Relaxed crystal structures

Ce2Ir6Zn11 (R-3m), relaxed in PBE:
{"group": "R-3m", "cell": {"a": 9.181, "c": 12.697}, "sites": [["Ce", "6c", 0, 0, 0.3637], ["Zn", "6c", 0, 0, 0.1106], ["Zn", "9d", 0.5, 0, 0.5], ["Zn", "18f", 0.3161, 0, 0], ["Ir", "18h", 0.503, 0.497, 0.1605]]}
